Relaxed structures: Fm-3m PbS(100) on Ia-3 AgSbF6(100)

5 cells of PbS(100) on 1 of AgSbF6(100), with [031] along [001]; the film is strained by +2.0% and +2.0% in the plane and −0.4% along its normal. The learned potential PET-MAD placed the film on the substrate, for up to three pairs of terminations. DFT then relaxed up to 6 Å on each side of the interface, with the rest of the substrate held and the rest of the film rigid, and the same atoms of each slab alone.

The interface (16 Ag, 96 F, 40 Pb, 40 S and 16 Sb atoms), relaxed in r2SCAN+rVV10:
208
Lattice="9.5874 0 0 0 9.5874 0 0 0 53.76" pbc="T T F"
F 8.573 4.522 6.547
F 5.803 5.048 6.532
F 3.6 0.522 6.621
Ag 7.085 2.76 6.581
Ag 7.288 6.815 6.61
F 1.196 9.054 6.627
F 9.157 1.594 6.849
F 5.216 7.994 6.831
F 4.161 3.137 7.031
F 0.634 6.43 7.026
F 6.161 0.838 7.251
F 8.225 8.738 7.256
F 1.476 3.79 7.357
F 3.311 5.788 7.364
Sb 0.107 0.149 7.974
Sb 4.628 4.653 8.036
Sb 0.164 4.925 8.041
Sb 4.688 9.434 7.969
F 1.503 1.18 8.74
F 6.129 3.644 8.718
F 8.264 5.944 8.739
F 3.296 8.403 8.739
F 8.998 3.462 9.009
F 5.382 6.12 9.001
F 4.327 1.299 9.154
F 0.467 8.282 9.154
F 8.48 0.787 9.314
F 5.905 8.799 9.306
F 1.195 5.427 9.55
F 3.61 4.159 9.556
Ag 7.347 2.514 10.548
Ag 2.613 2.215 10.598
Ag 7.018 7.061 10.553
Ag 2.176 7.374 10.601
F 1.093 0.587 11.456
F 5.887 4.206 11.456
F 8.494 5.381 11.456
F 3.7 9 11.456
F 5.381 1.442 11.804
F 0.587 3.352 11.804
F 4.206 6.236 11.804
F 9 8.146 11.804
F 8.146 1.093 12.31
F 3.352 3.7 12.31
F 1.442 5.887 12.31
F 6.236 8.494 12.31
Sb 0 0 12.897
Sb 4.794 0 12.897
Sb 0 4.794 12.897
Sb 4.794 4.794 12.897
F 3.352 1.093 13.485
F 8.146 3.7 13.485
F 6.236 5.887 13.485
F 1.442 8.494 13.485
F 0.587 1.442 13.991
F 5.381 3.352 13.991
F 9 6.236 13.991
F 4.207 8.146 13.991
F 5.887 0.587 14.339
F 1.093 4.207 14.339
F 3.7 5.381 14.339
F 8.494 9 14.339
Ag 2.397 2.397 15.294
Ag 7.191 2.397 15.294
Ag 2.397 7.191 15.294
Ag 7.191 7.191 15.294
F 3.7 0.587 16.249
F 8.494 4.206 16.249
F 5.887 5.381 16.249
F 1.093 9 16.249
F 9 1.442 16.598
F 4.207 3.352 16.598
F 0.587 6.236 16.598
F 5.381 8.146 16.598
F 6.236 1.093 17.104
F 1.442 3.7 17.104
F 3.352 5.887 17.104
F 8.146 8.494 17.104
Sb 0 0 17.691
Sb 4.794 0 17.691
Sb 0 4.794 17.691
Sb 4.794 4.794 17.691
F 1.442 1.093 18.278
F 6.236 3.7 18.278
F 8.146 5.887 18.278
F 3.352 8.494 18.278
F 4.206 1.442 18.785
F 9 3.352 18.785
F 5.381 6.236 18.785
F 0.587 8.146 18.785
F 8.494 0.587 19.133
F 3.7 4.207 19.133
F 1.093 5.381 19.133
F 5.887 9 19.133
Ag 7.12 2.329 20.032
Ag 2.481 7.094 20.041
Ag 7.221 7.251 20.081
Ag 2.447 2.378 20.169
F 3.682 8.953 21.029
F 0.993 0.699 21.07
F 6 4.217 21.087
F 8.509 5.492 21.092
F 5.307 1.426 21.382
F 0.626 3.466 21.395
F 4.308 6.234 21.434
F 8.958 8.254 21.441
F 8.058 1.185 21.944
F 6.199 8.51 21.932
F 3.472 3.735 21.981
F 1.447 5.961 21.971
Sb 9.507 0.123 22.527
Sb 4.943 4.825 22.536
Sb 9.575 4.854 22.517
Sb 4.74 9.572 22.482
F 3.248 1.074 22.966
F 8.198 3.757 23.145
F 1.403 8.62 23.062
F 6.308 5.928 23.192
F 0.586 1.53 23.602
F 4.072 8.192 23.599
F 5.463 3.407 23.672
F 9.085 6.266 23.686
F 1.142 4.231 23.924
F 5.708 0.662 23.954
F 3.795 5.404 23.962
F 8.486 9.05 23.972
Ag 2.911 2.754 24.589
Ag 1.929 7.091 24.605
Pb 6.77 1.585 26.44
Pb 8.572 7.432 26.52
Pb 4.89 5.486 26.631
S 0.161 0.493 26.725
S 4.044 2.366 26.676
Pb 0.768 3.494 26.685
S 7.744 4.358 26.661
S 2.067 6.103 26.744
S 5.875 8.184 26.674
Pb 2.92 9.335 26.681
S 6.767 1.525 29.352
S 8.7 7.275 29.414
Pb -0.001 0.594 29.468
Pb 3.869 2.573 29.533
S 1.024 3.454 29.491
Pb 7.679 4.442 29.454
S 4.857 5.351 29.461
Pb 1.918 6.396 29.546
Pb 5.824 8.317 29.451
S 2.959 9.2 29.456
S 0.05 0.596 32.512
Pb 6.761 1.555 32.512
S 3.885 2.513 32.512
Pb 1.009 3.472 32.512
S 7.72 4.431 32.512
Pb 4.844 5.39 32.512
S 1.968 6.348 32.512
Pb 8.679 7.307 32.512
S 5.803 8.266 32.512
Pb 2.926 9.225 32.512
Pb 0.05 0.596 35.472
S 6.761 1.555 35.472
Pb 3.885 2.513 35.472
S 1.009 3.472 35.472
Pb 7.72 4.431 35.472
S 4.844 5.39 35.472
Pb 1.968 6.348 35.472
S 8.679 7.307 35.472
Pb 5.803 8.266 35.472
S 2.926 9.225 35.472
S 0.05 0.596 38.431
Pb 6.761 1.555 38.431
S 3.885 2.513 38.431
Pb 1.009 3.472 38.431
S 7.72 4.431 38.431
Pb 4.844 5.39 38.431
S 1.968 6.348 38.431
Pb 8.679 7.307 38.431
S 5.803 8.266 38.431
Pb 2.926 9.225 38.431
Pb 0.05 0.596 41.391
S 6.761 1.555 41.391
Pb 3.885 2.513 41.391
S 1.009 3.472 41.391
Pb 7.72 4.431 41.391
S 4.844 5.39 41.391
Pb 1.968 6.348 41.391
S 8.679 7.307 41.391
Pb 5.803 8.266 41.391
S 2.926 9.225 41.391
S 0.06 0.59 44.537
Pb 6.766 1.55 44.506
S 3.895 2.508 44.537
Pb 1.014 3.468 44.506
S 7.73 4.425 44.537
Pb 4.849 5.385 44.506
S 1.978 6.343 44.537
Pb 8.684 7.303 44.506
S 5.813 8.26 44.537
Pb 2.931 9.22 44.506
Pb 0.041 0.589 47.283
S 6.785 1.545 47.259
Pb 3.876 2.506 47.283
S 1.032 3.463 47.259
Pb 7.711 4.424 47.283
S 4.867 5.38 47.259
Pb 1.959 6.341 47.283
S 8.702 7.298 47.259
Pb 5.794 8.259 47.283
S 2.95 9.215 47.259

The strained slab of Fm-3m PbS(100) alone (40 Pb and 40 S atoms), relaxed in r2SCAN+rVV10:
80
Lattice="9.5874 0 0 0 9.5874 0 0 0 34.56" pbc="T T F"
Pb 6.645 1.558 6.945
Pb 0.893 3.476 6.946
Pb 4.725 5.392 6.947
Pb 8.564 7.311 6.946
Pb 2.812 9.226 6.949
S 0.147 0.676 6.979
S 3.982 2.591 6.98
S 7.815 4.512 6.979
S 2.062 6.428 6.982
S 5.899 8.344 6.978
Pb 0.044 0.638 9.74
S 6.784 1.607 9.703
Pb 3.877 2.557 9.738
S 1.027 3.523 9.704
Pb 7.713 4.476 9.739
S 4.863 5.44 9.704
Pb 1.961 6.393 9.739
S 8.7 7.358 9.704
Pb 5.795 8.309 9.739
S 2.946 9.276 9.704
S 0.029 0.641 12.843
Pb 6.741 1.6 12.843
S 3.864 2.559 12.843
Pb 0.988 3.518 12.843
S 7.699 4.476 12.843
Pb 4.823 5.435 12.843
S 1.947 6.394 12.843
Pb 8.658 7.353 12.843
S 5.782 8.311 12.843
Pb 2.906 9.27 12.843
Pb 0.029 0.641 15.803
S 6.741 1.6 15.803
Pb 3.864 2.559 15.803
S 0.988 3.518 15.803
Pb 7.699 4.476 15.803
S 4.823 5.435 15.803
Pb 1.947 6.394 15.803
S 8.658 7.353 15.803
Pb 5.782 8.311 15.803
S 2.906 9.27 15.803
S 0.029 0.641 18.763
Pb 6.741 1.6 18.763
S 3.864 2.559 18.763
Pb 0.988 3.518 18.763
S 7.699 4.476 18.763
Pb 4.823 5.435 18.763
S 1.947 6.394 18.763
Pb 8.658 7.353 18.763
S 5.782 8.311 18.763
Pb 2.906 9.27 18.763
Pb 0.029 0.641 21.722
S 6.741 1.6 21.722
Pb 3.864 2.559 21.722
S 0.988 3.518 21.722
Pb 7.699 4.476 21.722
S 4.823 5.435 21.722
Pb 1.947 6.394 21.722
S 8.658 7.353 21.722
Pb 5.782 8.311 21.722
S 2.906 9.27 21.722
Pb 6.746 1.596 24.837
Pb 0.993 3.513 24.837
Pb 4.828 5.431 24.837
Pb 8.663 7.348 24.837
Pb 2.911 9.266 24.837
S 0.039 0.636 24.868
S 3.874 2.553 24.868
S 7.71 4.471 24.868
S 1.957 6.388 24.868
S 5.792 8.306 24.868
Pb 0.021 0.634 27.615
S 6.764 1.591 27.59
Pb 3.856 2.552 27.615
S 1.012 3.508 27.59
Pb 7.691 4.469 27.615
S 4.846 5.426 27.59
Pb 1.938 6.387 27.615
S 8.681 7.343 27.59
Pb 5.773 8.304 27.615
S 2.929 9.261 27.59
